Relaxed surfaces of CdGa2O4 (Pnma)

Miller indices refer to the conventional cell with roughly a = 9.1 Å, b = 3.0 Å, c = 10.6 Å. A slab's termination, or an adsorbate's site, needn't be the most stable one. Unless it was free, the lattice is the bulk crystal's, which may come from another functional.

A (001) slab (4 Cd, 8 Ga and 16 O atoms), relaxed in r2SCAN:
28
Lattice="2.9617 0 0 0 9.1221 0 0 0 24.4806" pbc="T T F"
O 0.74 4.022 7.047
O 0.74 0.699 7.505
Cd 2.221 2.505 7.473
O 0.74 7.305 8.077
Ga 2.221 8.661 8.101
Ga 0.74 5.406 8.203
O 2.221 5.139 9.295
O 2.221 0.017 9.948
O 0.74 2.713 10.55
Cd 2.221 6.917 10.779
Ga 0.74 0.774 11.049
Ga 2.221 3.894 11.031
O 0.74 5.286 11.486
O 0.74 8.069 12.103
O 2.221 1.053 12.377
O 2.221 3.836 12.994
Ga 0.74 5.228 13.449
Ga 2.221 8.349 13.431
Cd 0.74 2.205 13.702
O 2.221 6.409 13.931
O 0.74 9.105 14.533
O 0.74 3.984 15.185
Ga 2.221 3.716 16.278
Ga 0.74 0.461 16.379
O 2.221 1.817 16.403
Cd 0.74 6.617 17.007
O 2.221 8.423 16.976
O 2.221 5.1 17.434

A (001) slab (4 Cd, 8 Ga and 16 O atoms), relaxed in r2SCAN with the first 12 atoms held:
28
Lattice="2.9617 0 0 0 9.1221 0 0 0 24.2596" pbc="T T F"
O 0.74 0.746 10.232
Ga 0.74 5.323 10.592
Ga 2.221 8.539 10.68
Cd 2.221 2.348 11.112
O 0.74 7.263 11.168
O 2.221 4.827 11.775
O 2.221 0.266 12.485
O 0.74 2.702 13.092
Cd 2.221 6.909 13.148
Ga 2.221 3.978 13.58
Ga 0.74 0.761 13.667
O 0.74 5.307 14.028
O 0.74 4.597 7.282
O 2.221 1.936 7.866
Cd 0.74 6.706 7.904
Ga 0.74 0.871 8.334
Ga 2.221 3.892 8.251
O 2.221 8.49 8.398
O 2.221 5.728 9.344
O 0.74 3.515 9.749
O 0.74 8.076 14.51
O 2.221 1.167 14.915
O 2.221 3.929 15.862
Ga 0.74 5.432 15.926
Ga 2.221 8.453 16.008
Cd 0.74 2.145 16.355
O 2.221 6.497 16.393
O 0.74 0.035 16.978

A (100) slab (8 Cd, 16 Ga and 32 O atoms), relaxed in r2SCAN:
56
Lattice="2.9617 0 0 0 10.5896 0 0 0 32.4901" pbc="T T F"
Cd 2.221 1.684 7.421
O 0.74 3.4 7.617
O 0.74 10.582 7.875
O 2.221 6.016 8.594
Ga 2.221 4.136 8.749
Ga 2.221 9.466 8.707
O 0.74 8.363 9.139
O 2.221 2.207 9.716
Ga 0.74 6.475 9.716
O 0.74 4.502 10.122
Ga 0.74 1.169 10.368
O 2.221 10.392 10.396
O 2.221 7.004 11.216
Cd 0.74 8.843 11.599
Cd 2.221 3.767 11.718
O 0.74 1.737 12.178
O 0.74 5.065 12.91
Ga 2.221 6.426 13.146
O 2.221 9.88 13.175
Ga 2.221 1.236 13.449
O 0.74 7.607 13.683
O 2.221 3.027 14.279
Ga 0.74 9.416 14.515
O 0.74 0.765 14.729
Ga 0.74 4.22 14.744
O 2.221 5.574 15.008
O 2.221 8.94 15.793
Cd 0.74 6.964 16.136
Cd 2.221 1.669 16.354
O 0.74 3.646 16.697
O 0.74 0.279 17.482
Ga 2.221 9.515 17.746
O 2.221 6.06 17.761
Ga 2.221 4.121 17.975
O 0.74 8.322 18.211
O 2.221 2.312 18.807
Ga 0.74 6.531 19.041
Ga 0.74 1.131 19.344
O 0.74 4.585 19.315
O 2.221 10.359 19.58
O 2.221 7.032 20.312
Cd 0.74 9.062 20.772
Cd 2.221 3.548 20.891
O 0.74 1.709 21.274
O 0.74 5.098 22.094
Ga 2.221 6.464 22.122
O 2.221 9.797 22.368
Ga 2.221 1.18 22.775
O 0.74 7.502 22.775
O 2.221 3.068 23.351
Ga 0.74 9.43 23.742
Ga 0.74 4.171 23.783
O 0.74 0.721 23.896
O 2.221 5.287 24.615
O 2.221 8.695 24.873
Cd 0.74 6.979 25.069

A (101) slab (16 Cd, 32 Ga and 64 O atoms), relaxed in r2SCAN with the first 40 atoms held:
112
Lattice="5.9234 0 0 0 13.9769 0 0 0 27.9078" pbc="T T F"
O 0.74 3.931 11.552
O 3.702 3.931 11.552
Ga 0.74 10.474 11.722
Ga 3.702 10.474 11.722
O 0.74 8.552 12.256
O 3.702 8.552 12.256
O 2.221 1.911 12.659
O 5.183 1.911 12.659
Ga 2.221 7.332 12.653
Ga 5.183 7.332 12.653
O 2.221 10.937 13.007
O 5.183 10.937 13.007
O 0.74 13.471 12.992
O 3.702 13.471 12.992
Cd 2.221 4.309 13.34
Cd 5.183 4.309 13.34
O 0.74 6.112 13.311
O 3.702 6.112 13.311
Ga 0.74 1.338 13.806
Ga 3.702 1.338 13.806
Ga 2.221 12.639 14.101
Ga 5.183 12.639 14.101
O 2.221 7.865 14.597
O 5.183 7.865 14.597
Cd 0.74 9.667 14.568
Cd 3.702 9.667 14.568
O 2.221 0.506 14.916
O 5.183 0.506 14.916
O 0.74 3.04 14.901
O 3.702 3.04 14.901
O 0.74 12.066 15.248
O 3.702 12.066 15.248
Ga 0.74 6.644 15.255
Ga 3.702 6.644 15.255
O 2.221 5.425 15.652
O 5.183 5.425 15.652
Ga 2.221 3.503 16.186
Ga 5.183 3.503 16.186
O 2.221 10.046 16.356
O 5.183 10.046 16.356
O 5.441 5.462 6.305
O 2.474 5.408 6.368
Cd 5.337 3.376 6.925
O 0.912 1.918 7.165
O 3.826 1.904 7.151
Ga 3.962 5.958 7.241
Ga 1.003 6.093 7.206
Cd 2.37 3.435 7.634
O 1.035 7.796 7.723
Cd 2.633 9.159 8.109
O 3.585 11.053 8.13
O 0.716 10.923 8.22
Ga 3.712 0.654 8.409
Ga 0.729 0.702 8.45
O 3.942 7.327 8.481
O 3.947 4.666 8.718
O 0.934 4.886 8.701
O 2.211 13.65 8.737
O 5.196 13.607 8.701
Ga 5.119 11.485 9.1
Ga 2.13 11.589 9.262
Cd 5.818 8.477 9.354
Ga 3.725 6.032 9.945
O 3.675 1.669 10.134
O 0.714 1.779 10.125
Ga 0.785 5.442 10.418
O 2.212 10.031 10.463
O 5.168 10.082 10.493
O 0.777 12.196 10.62
O 3.724 12.171 10.563
O 5.271 6.508 10.826
O 2.231 6.449 10.876
Ga 2.251 2.702 10.975
Ga 5.115 2.704 10.954
Cd 5.198 13.662 11.226
Cd 2.25 13.703 11.252
Cd 0.726 0.315 16.682
Cd 3.673 0.274 16.656
Ga 3.672 11.275 16.933
O 3.693 7.528 17.032
Ga 0.808 11.273 16.954
O 0.653 7.469 17.082
O 2.2 1.806 17.344
O 5.147 1.781 17.288
O 0.755 3.895 17.414
O 3.712 3.946 17.445
Ga 5.138 8.535 17.49
O 5.209 12.198 17.783
O 2.248 12.308 17.774
Ga 2.198 7.945 17.963
Ga 3.792 2.388 18.646
Cd 0.106 5.501 18.553
Ga 0.803 2.492 18.808
O 3.712 0.327 19.171
O 0.727 0.37 19.207
O 4.99 9.091 19.206
O 1.976 9.311 19.189
O 1.982 6.65 19.427
Ga 2.211 13.323 19.499
Ga 5.194 13.275 19.458
O 5.206 3.054 19.688
O 2.338 2.925 19.777
Cd 3.292 4.818 19.798
O 4.889 6.18 20.184
Cd 3.554 10.542 20.273
Ga 4.921 7.884 20.701
Ga 1.962 8.018 20.666
O 5.012 12.058 20.743
O 2.098 12.072 20.756
Cd 0.586 10.601 20.983
O 3.45 8.57 21.539
O 0.483 8.514 21.603

A (111) slab (16 Cd, 32 Ga and 64 O atoms), relaxed in r2SCAN with the first 42 atoms held:
112
Lattice="9.5909 0 0 0.9146 10.9579 0 0 0 25.2456" pbc="T T F"
O 2.912 4.246 10.703
Ga 10.179 7.226 10.715
Cd 8.044 4.272 10.823
Cd 8.629 9.74 10.863
O 4.17 9.658 10.954
O 0.433 2.78 11.091
Ga 6.663 7.034 11.094
Ga 4.757 4.648 11.43
O 1.397 8.902 11.432
O 7.25 2.024 11.569
Cd 2.791 1.942 11.66
Cd 3.376 7.41 11.7
Ga 1.241 4.456 11.809
O 8.508 7.436 11.821
Ga 9.095 1.314 12
O 6.648 10.356 11.972
O 6.489 5.34 12.195
O 1.236 0.333 12.321
Ga 5.579 1.292 12.424
O 1.395 6.325 12.357
O 4.771 3.104 12.635
O 5.735 7.854 12.611
Ga 4.926 9.666 12.821
O 9.11 4.633 12.888
O 9.27 10.625 12.925
O 4.017 5.618 13.05
Ga 1.41 9.644 13.245
O 3.858 0.602 13.273
O 1.997 3.522 13.425
Ga 9.265 6.501 13.437
Cd 7.129 3.548 13.545
Cd 7.714 9.016 13.585
O 3.256 8.934 13.676
O 9.109 2.055 13.813
Ga 5.748 6.31 13.816
Ga 3.843 3.924 14.152
O 10.073 8.178 14.155
O 6.335 1.3 14.292
Cd 1.877 1.218 14.383
Cd 2.461 6.686 14.423
Ga 0.326 3.732 14.531
O 7.594 6.712 14.543
O 3.356 10.755 6.246
O 1.332 8.574 6.714
O 7.849 8.591 7.098
Ga 1.822 10.329 7.137
O 5.573 4.611 7.229
O 9.363 5.936 7.219
Cd 3.003 7.4 7.232
O 9.082 0.481 7.303
Cd 3.597 3.72 7.276
Cd 7.655 4.6 7.368
Cd 7.91 10.73 7.382
Ga 9.436 7.738 7.532
Ga 3.421 0.199 7.698
O 2.407 5.324 7.711
O 4.981 7.272 7.778
O 4.223 1.852 7.873
O 9.303 3.354 8.268
Ga 6.505 8.136 8.277
O 5.793 10.16 8.269
Ga 0.783 4.894 8.433
O 7.041 1.585 8.56
Ga 8.907 1.616 8.82
Ga 5.396 5.646 8.784
O 2.82 10.65 8.804
O 7.125 6.323 9.189
O 9.845 8.239 9.238
Ga 5.494 2.24 9.256
O 5.715 3.951 9.866
O 6.806 8.705 10.028
O 9.197 0.358 10.21
O 9.957 5.434 10.151
Ga 5.726 10.259 10.206
O 4.796 6.381 10.427
O 4.649 1.181 10.521
Ga 2.293 10.329 10.561
Ga 8.213 0.629 14.685
O 5.856 9.777 14.725
O 5.709 4.577 14.819
Ga 4.779 0.699 15.04
O 1.308 10.6 15.035
O 0.549 5.524 15.095
O 3.699 2.253 15.217
O 4.79 7.007 15.38
O 0.66 2.719 16.008
Ga 5.011 8.718 15.99
O 3.381 4.635 16.056
O 7.685 0.308 16.442
Ga 1.598 9.342 16.426
Ga 5.11 5.312 16.462
O 3.465 9.373 16.686
Ga 9.723 6.064 16.812
O 4.712 0.798 16.977
Ga 4.001 2.822 16.969
O 1.203 7.604 16.977
O 6.283 9.106 17.373
O 5.524 3.686 17.467
O 8.099 5.634 17.535
Ga 7.085 10.758 17.547
Ga 1.07 3.22 17.714
Cd 2.596 0.228 17.864
Cd 2.851 6.358 17.878
O 1.424 10.477 17.943
Cd 7.503 3.558 18.013
O 1.143 5.022 18.026
O 4.932 6.347 18.017
Cd 6.908 7.238 17.969
Ga 8.684 0.629 18.109
O 2.656 2.367 18.148
O 9.173 2.384 18.531
O 7.149 0.203 19
